Relaxed structures: P6/mmm TaB2(0001) on Pnma YFeO3(110)

6 cells of TaB2(0001) on 1 of YFeO3(110), with [1-100] along [001]; the film is strained by +1.8% and −1.6% in the plane and +0.1% along its normal. The learned potential PET-MAD placed the film on the substrate, for up to three pairs of terminations. DFT then relaxed up to 6 Å on each side of the interface, with the rest of the substrate held and the rest of the film rigid, and the same atoms of each slab alone.

The interface (48 B, 20 Fe, 60 O, 24 Ta and 20 Y atoms), relaxed in r2SCAN+rVV10:
172
Lattice="5.2531 0 0 0 9.4075 0 0 0 50.4" pbc="T T F"
O 0.61 1.928 7.467
Y 5.139 4.022 7.479
O 2.923 3.968 7.579
O 4.502 6.119 7.924
Fe 2.839 5.56 8.645
Fe 0.044 0.779 8.719
O 0.977 4.454 9.284
Y 2.405 2.622 9.367
O 2.099 7.083 9.416
O 4.369 8.872 9.616
O 1.621 0.537 9.736
O 4.559 2.222 9.812
Y 5.238 6.773 9.903
O 3.607 4.76 10.222
Fe 2.664 8.552 10.601
Fe 5.207 3.838 10.873
O 1.542 2.841 11.428
Y 0.096 0.847 11.616
O 0.545 5.492 11.748
O 3.674 7.247 11.819
O 1.065 8.214 11.864
O 3.186 0.557 12.016
Y 2.707 5.218 12.214
O 4.205 3.188 12.401
Fe 2.627 2.211 12.976
Fe 0 6.915 12.976
O 1.009 1.217 13.6
Y 2.527 8.67 13.784
O 2.045 3.862 13.925
O 4.244 5.559 14.09
O 1.617 6.611 14.11
O 4.672 8.308 14.275
Y 5.154 3.5 14.415
O 3.636 1.546 14.6
Fe 0 0.551 15.224
Fe 2.627 5.255 15.224
O 1.617 8.965 15.848
Y 0.099 7.01 16.032
O 0.582 2.202 16.173
O 3.636 3.899 16.338
O 1.009 4.951 16.358
O 3.208 6.648 16.522
Y 2.726 1.84 16.663
O 4.244 9.293 16.847
Fe 0 3.595 17.472
Fe 2.627 8.299 17.472
O 1.009 7.305 18.096
Y 2.527 5.35 18.28
O 2.045 0.542 18.421
O 4.244 2.24 18.585
O 1.617 3.291 18.605
O 4.672 4.988 18.77
Y 5.154 0.18 18.911
O 3.636 7.633 19.095
Fe 2.627 1.935 19.719
Fe 0 6.639 19.719
O 1.617 5.645 20.344
Y 0.099 3.69 20.528
O 0.582 8.29 20.669
O 3.636 0.58 20.833
O 1.009 1.631 20.853
O 3.208 3.328 21.018
Y 2.726 7.928 21.159
O 4.244 5.974 21.343
Fe 0 0.276 21.967
Fe 2.627 4.979 21.967
O 1.009 3.985 22.591
Y 2.527 2.031 22.775
O 2.045 6.63 22.916
O 4.244 8.327 23.081
O 1.617 9.379 23.101
O 4.672 1.669 23.266
Y 5.154 6.268 23.407
O 3.636 4.314 23.591
Fe 5.223 3.34 24.192
Fe 2.658 8.056 24.175
O 1.647 2.365 24.759
Y 0.192 0.405 25.128
O 0.497 4.931 25.241
O 3.598 6.706 25.267
O 1.015 7.745 25.316
O 3.317 0.006 25.458
Y 2.674 4.708 25.738
O 4.451 2.611 25.989
Fe 2.748 1.711 26.124
Fe 5.161 6.548 26.5
O 1.488 0.608 27.127
Y 2.435 7.938 27.211
O 2.18 3.137 27.35
O 3.978 5.36 27.509
O 1.448 5.905 27.499
O 4.614 8.019 27.594
Y 0.185 3.816 27.816
Y 2.465 1.562 28.962
Fe 3.343 5.369 29.372
Fe 5.106 8.279 29.358
O 1.82 8.597 29.368
O 4.396 0.681 29.48
O 3.89 3.449 29.459
O 1.102 3.408 30.193
Ta 1.744 8.345 31.315
Ta 4.381 0.49 31.448
Ta 4.406 3.597 31.376
Ta 1.75 5.1 31.499
Ta 4.364 6.736 31.495
Ta 1.72 2.088 31.721
B 0.882 6.754 33.021
B 2.622 6.767 33.043
B 3.501 8.316 33.035
B 0.875 0.445 33.092
B 2.631 0.442 33.087
B 3.5 2.039 33.11
B 5.229 2.036 33.119
B 0.846 3.634 33.148
B 2.626 3.63 33.096
B 3.492 5.181 33.051
B 5.239 5.19 33.064
B 0.011 8.313 33.051
Ta 1.741 5.19 34.74
Ta 4.373 6.748 34.72
Ta 4.375 0.472 34.765
Ta 1.743 2.038 34.76
Ta 4.359 3.624 34.771
Ta 1.753 8.303 34.772
B 0.868 0.476 36.399
B 2.621 0.475 36.4
B 3.494 2.044 36.399
B 5.247 2.043 36.4
B 0.868 3.612 36.399
B 2.621 3.611 36.4
B 3.494 5.18 36.399
B 5.247 5.179 36.4
B 0.868 6.748 36.399
B 2.621 6.747 36.4
B 3.494 8.316 36.399
B 5.247 8.315 36.4
Ta 4.371 0.476 38.056
Ta 1.744 2.044 38.056
Ta 4.371 3.612 38.056
Ta 1.744 5.18 38.056
Ta 4.371 6.747 38.056
Ta 1.744 8.315 38.056
B 0.868 0.475 39.696
B 2.619 0.475 39.696
B 3.494 2.043 39.696
B 5.245 2.043 39.696
B 0.868 3.611 39.696
B 2.619 3.611 39.696
B 3.494 5.179 39.696
B 5.245 5.179 39.696
B 0.868 6.747 39.696
B 2.619 6.747 39.696
B 3.494 8.315 39.696
B 5.245 8.315 39.696
Ta 4.371 0.472 41.331
Ta 1.744 2.04 41.331
Ta 4.371 3.608 41.331
Ta 1.744 5.176 41.331
Ta 4.371 6.744 41.331
Ta 1.744 8.312 41.331
B 0.872 0.474 42.961
B 2.617 0.472 42.96
B 3.499 2.042 42.961
B 5.244 2.04 42.96
B 0.872 3.61 42.961
B 2.617 3.608 42.96
B 3.499 5.177 42.961
B 5.244 5.176 42.96
B 0.872 6.745 42.961
B 2.617 6.744 42.96
B 3.499 8.313 42.961
B 5.244 8.312 42.96

The strained slab of P6/mmm TaB2(0001) alone (48 B and 24 Ta atoms), relaxed in r2SCAN+rVV10:
72
Lattice="5.2531 0 0 0 9.4075 0 0 0 25.6" pbc="T T F"
Ta 4.384 0.482 7.127
Ta 1.757 2.05 7.127
Ta 4.384 3.618 7.127
Ta 1.757 5.185 7.127
Ta 4.384 6.753 7.127
Ta 1.757 8.321 7.127
B 0.881 0.481 8.628
B 2.634 0.482 8.628
B 0.008 2.05 8.628
B 3.507 2.05 8.628
B 0.881 3.617 8.628
B 2.634 3.618 8.628
B 0.008 5.185 8.628
B 3.507 5.185 8.628
B 0.881 6.753 8.628
B 2.634 6.753 8.628
B 0.008 8.321 8.628
B 3.507 8.321 8.628
Ta 4.384 0.482 10.292
Ta 1.757 2.05 10.292
Ta 4.384 3.618 10.292
Ta 1.757 5.185 10.292
Ta 4.384 6.753 10.292
Ta 1.757 8.321 10.292
B 0.881 0.482 11.956
B 2.634 0.481 11.957
B 0.007 2.049 11.957
B 3.508 2.05 11.956
B 0.881 3.618 11.956
B 2.634 3.617 11.957
B 0.007 5.185 11.957
B 3.508 5.186 11.956
B 0.881 6.754 11.956
B 2.634 6.753 11.957
B 0.007 8.321 11.957
B 3.508 8.322 11.956
Ta 4.384 0.482 13.613
Ta 1.757 2.05 13.613
Ta 4.384 3.618 13.613
Ta 1.757 5.185 13.613
Ta 4.384 6.753 13.613
Ta 1.757 8.321 13.613
B 0.881 0.481 15.253
B 2.632 0.481 15.254
B 0.005 2.049 15.254
B 3.508 2.049 15.253
B 0.881 3.617 15.253
B 2.632 3.617 15.254
B 0.005 5.185 15.254
B 3.508 5.185 15.253
B 0.881 6.753 15.253
B 2.632 6.752 15.254
B 0.005 8.32 15.254
B 3.508 8.321 15.253
Ta 4.384 0.478 16.889
Ta 1.757 2.046 16.889
Ta 4.384 3.614 16.889
Ta 1.757 5.182 16.889
Ta 4.384 6.75 16.889
Ta 1.757 8.318 16.889
B 0.886 0.479 18.518
B 2.631 0.478 18.517
B 0.004 2.046 18.517
B 3.512 2.047 18.518
B 0.886 3.615 18.518
B 2.631 3.614 18.517
B 0.004 5.182 18.517
B 3.512 5.183 18.518
B 2.631 6.75 18.517
B 0.886 6.751 18.518
B 0.004 8.318 18.517
B 3.512 8.319 18.518

The interface (48 B, 20 Fe, 60 O, 24 Ta and 20 Y atoms), relaxed in r2SCAN+rVV10:
172
Lattice="5.2531 0 0 0 9.4075 0 0 0 50.4" pbc="T T F"
O 0.538 9.022 7.191
O 3.393 1.252 7.599
O 3.698 6.58 7.743
Y 2.548 8.656 7.668
Fe 5.028 0.721 8.393
Fe 2.511 5.604 8.68
O 1.206 4.359 8.867
Y 2.589 2.501 9.226
O 1.83 7.228 9.414
O 1.544 0.527 9.611
O 4.782 2.257 9.639
O 4.13 8.871 9.607
Y 4.962 6.833 9.694
O 3.693 4.801 9.976
Fe 0.086 3.873 10.583
Fe 2.529 8.58 10.689
O 1.642 2.903 11.283
Y 0.084 0.934 11.447
O 0.578 5.533 11.497
O 3.618 7.202 11.721
O 0.999 8.287 11.848
O 3.18 0.582 11.921
Y 2.74 5.135 12.07
O 4.251 3.189 12.22
Fe 2.627 2.211 12.855
Fe 0 6.915 12.855
O 1.009 1.217 13.479
Y 2.527 8.67 13.663
O 2.045 3.862 13.804
O 4.244 5.559 13.969
O 1.617 6.611 13.989
O 4.672 8.308 14.153
Y 5.154 3.5 14.294
O 3.636 1.546 14.478
Fe 0 0.551 15.103
Fe 2.627 5.255 15.103
O 1.617 8.965 15.727
Y 0.099 7.01 15.911
O 0.582 2.202 16.052
O 3.636 3.899 16.217
O 1.009 4.951 16.237
O 3.208 6.648 16.401
Y 2.726 1.84 16.542
O 4.244 9.293 16.726
Fe 0 3.595 17.35
Fe 2.627 8.299 17.35
O 1.009 7.305 17.975
Y 2.527 5.35 18.159
O 2.045 0.542 18.3
O 4.244 2.24 18.464
O 1.617 3.291 18.484
O 4.672 4.988 18.649
Y 5.154 0.18 18.79
O 3.636 7.633 18.974
Fe 2.627 1.935 19.598
Fe 0 6.639 19.598
O 1.617 5.645 20.222
Y 0.099 3.69 20.407
O 0.582 8.29 20.547
O 3.636 0.58 20.712
O 1.009 1.631 20.732
O 3.208 3.328 20.897
Y 2.726 7.928 21.038
O 4.244 5.974 21.222
Fe 0 0.276 21.846
Fe 2.627 4.979 21.846
O 1.009 3.985 22.47
Y 2.527 2.031 22.654
O 2.045 6.63 22.795
O 4.244 8.327 22.96
O 1.617 9.379 22.98
O 4.672 1.669 23.145
Y 5.154 6.268 23.285
O 3.636 4.314 23.469
Fe 0.011 3.333 24.093
Fe 2.631 8.022 24.104
O 1.637 2.354 24.701
Y 0.086 0.4 24.925
O 0.591 4.992 25.052
O 3.635 6.634 25.147
O 1.005 7.757 25.258
O 3.208 9.386 25.442
Y 2.741 4.598 25.536
O 4.257 2.606 25.73
Fe 2.598 1.673 26.339
Fe 5.216 6.442 26.283
O 1.007 0.74 26.947
Y 2.434 8.278 27.229
O 1.954 3.304 27.267
O 4.221 4.815 27.49
O 1.56 6.171 27.534
O 4.466 7.625 27.666
Y 5.164 2.646 27.785
O 3.531 1.029 28.073
Fe 2.441 4.585 28.536
Y 5.11 6.17 29.087
O 0.62 4.035 29.654
Fe 3.788 0.835 29.853
O 3.019 5.762 29.884
O 1.341 8.363 30.6
Ta 0.5 3.839 31.544
Ta 0.448 0.623 31.755
Ta 3.131 2.26 31.842
Ta 3.14 5.456 31.771
Ta 3.037 8.581 31.833
Ta 0.48 7.052 31.988
B 1.342 2.297 33.336
B 2.219 3.857 33.35
B 2.228 0.74 33.379
B 3.991 0.739 33.391
B 4.861 2.311 33.359
B 3.987 3.857 33.359
B 1.347 5.388 33.363
B 4.854 5.378 33.4
B 2.235 6.967 33.418
B 3.977 6.977 33.425
B 4.858 8.576 33.421
B 1.367 8.578 33.473
Ta 0.49 0.722 35.066
Ta 3.101 2.289 35.057
Ta 0.481 3.845 35.068
Ta 3.095 5.421 35.071
Ta 0.48 6.985 35.062
Ta 3.112 8.57 35.06
B 2.23 0.721 36.711
B 3.983 0.72 36.711
B 1.356 2.288 36.711
B 4.856 2.289 36.711
B 2.23 3.856 36.711
B 3.983 3.856 36.711
B 1.356 5.424 36.711
B 4.856 5.425 36.711
B 2.23 6.992 36.711
B 3.983 6.992 36.711
B 1.356 8.56 36.711
B 4.856 8.56 36.711
Ta 0.48 0.72 38.368
Ta 3.106 2.288 38.368
Ta 0.48 3.856 38.368
Ta 3.106 5.424 38.368
Ta 0.48 6.992 38.368
Ta 3.106 8.56 38.368
B 2.23 0.72 40.008
B 3.981 0.72 40.008
B 1.354 2.287 40.008
B 4.856 2.288 40.008
B 2.23 3.856 40.008
B 3.981 3.855 40.008
B 1.354 5.423 40.008
B 4.856 5.423 40.008
B 2.23 6.991 40.008
B 3.981 6.991 40.008
B 1.354 8.559 40.008
B 4.856 8.559 40.008
Ta 0.48 0.717 41.643
Ta 3.106 2.285 41.643
Ta 0.48 3.853 41.643
Ta 3.106 5.421 41.643
Ta 0.48 6.989 41.643
Ta 3.106 8.556 41.643
B 2.234 0.718 43.272
B 3.979 0.717 43.272
B 1.353 2.285 43.272
B 4.861 2.286 43.272
B 2.234 3.854 43.272
B 3.979 3.853 43.272
B 1.353 5.421 43.272
B 4.861 5.422 43.272
B 2.234 6.99 43.272
B 3.979 6.989 43.272
B 1.353 8.556 43.272
B 4.861 8.558 43.272
